Relaxed surfaces of Cd2Ti4N3 (P63mc)

Miller indices refer to the conventional cell with roughly a = 3.0 Å, c = 29.1 Å. A slab's termination, or an adsorbate's site, needn't be the most stable one. Unless it was free, the lattice is the bulk crystal's, which may come from another functional.

A (0001) slab (4 Cd, 6 N and 8 Ti atoms), relaxed in r2SCAN with the first 12 atoms held:
18
Lattice="3.0221 0 0 -1.511 2.6172 0 0 0 41.0933" pbc="T T F"
Ti 0 0 12.065
N 0 1.745 13.306
Ti 1.511 0.872 14.544
N 0 0 15.759
Ti 0 1.745 16.848
Cd 1.511 0.872 19.266
Cd 0 0 21.827
Ti 1.511 0.872 24.243
N 0 1.745 25.329
Ti 0 0 26.542
N 1.511 0.872 27.783
Ti 0 1.745 29.021
Cd 0 0 7.326
Ti 0 1.745 9.754
N 1.511 0.872 10.848
N 0 0 30.238
Ti 1.511 0.872 31.333
Cd 0 1.745 33.761

A (10-13) slab (20 Cd, 30 N and 40 Ti atoms), relaxed in r2SCAN with the first 60 atoms held:
90
Lattice="3.0221 0 0 1.511 29.9999 0 0 0 31.7093" pbc="T T F"
N 3.022 23.326 11.866
Ti 1.511 7.039 11.968
Ti 3.022 17.085 11.981
Ti 3.022 4.419 12.162
Cd 1.511 14.525 12.191
Ti 1.511 1.971 12.402
Ti 1.511 21.925 12.389
N 3.022 20.502 12.908
N 3.022 7.984 13.129
Cd 1.511 11.597 13.204
N 1.511 5.388 13.329
Ti 1.511 19.076 13.425
N 3.022 2.791 13.528
Cd 3.022 29.183 13.454
Cd 1.511 26.483 13.625
Ti 3.022 23.92 13.835
N 3.022 17.677 13.949
Ti 1.511 8.806 14.256
N 1.511 22.641 14.392
Ti 3.022 6.354 14.494
Ti 1.511 16.4 14.507
Ti 1.511 3.734 14.688
Cd 3.022 13.84 14.717
Ti 3.022 1.286 14.928
Ti 3.022 21.24 14.915
N 1.511 19.817 15.434
N 1.511 7.299 15.655
Cd 3.022 10.912 15.73
N 3.022 4.703 15.855
Ti 3.022 18.391 15.951
Cd 1.511 28.498 15.98
N 1.511 2.106 16.054
Cd 3.022 25.798 16.151
Ti 1.511 23.235 16.36
N 1.511 16.992 16.475
Ti 3.022 8.121 16.781
N 3.022 21.956 16.918
Ti 1.511 5.669 17.02
Ti 3.022 15.715 17.033
Ti 3.022 3.049 17.214
Cd 1.511 13.155 17.243
Ti 1.511 20.555 17.441
Ti 1.511 0.601 17.454
N 3.022 19.132 17.96
N 3.022 6.614 18.181
Cd 1.511 10.227 18.256
N 1.511 4.018 18.381
Ti 1.511 17.706 18.477
Cd 3.022 27.813 18.506
N 3.022 1.421 18.58
Cd 1.511 25.113 18.677
Ti 3.022 22.55 18.886
N 3.022 16.307 19.001
Ti 1.511 7.436 19.307
N 1.511 21.271 19.444
Ti 3.022 4.984 19.546
Ti 1.511 15.03 19.559
Ti 1.511 2.364 19.74
Cd 3.022 12.47 19.769
Ti 3.022 19.87 19.967
Ti 1.511 3.419 7.633
Cd 1.511 27.7 8.187
Cd 1.511 0.472 8.266
N 3.022 4.357 8.49
Ti 3.022 25.155 8.917
N 1.511 23.896 9.271
Ti 3.022 2.656 9.817
Ti 1.511 5.12 9.804
Ti 3.022 22.55 10.006
N 1.511 21.118 10.384
N 3.022 6.186 10.808
Cd 1.511 29.867 10.896
N 1.511 3.49 11.018
Ti 3.022 19.806 11.041
Cd 3.022 27.224 10.994
Ti 1.511 24.639 11.285
N 1.511 18.324 11.381
N 1.511 18.531 20.544
N 1.511 5.905 20.683
Cd 3.022 9.575 20.836
N 3.022 3.21 20.901
Ti 3.022 17.09 20.872
N 1.511 15.733 21.584
Ti 1.511 4.273 21.902
Ti 3.022 6.724 21.868
Ti 3.022 14.472 21.922
Cd 1.511 11.964 22.568
N 3.022 5.038 23.217
Cd 1.511 8.838 23.356
Ti 1.511 5.971 24.072
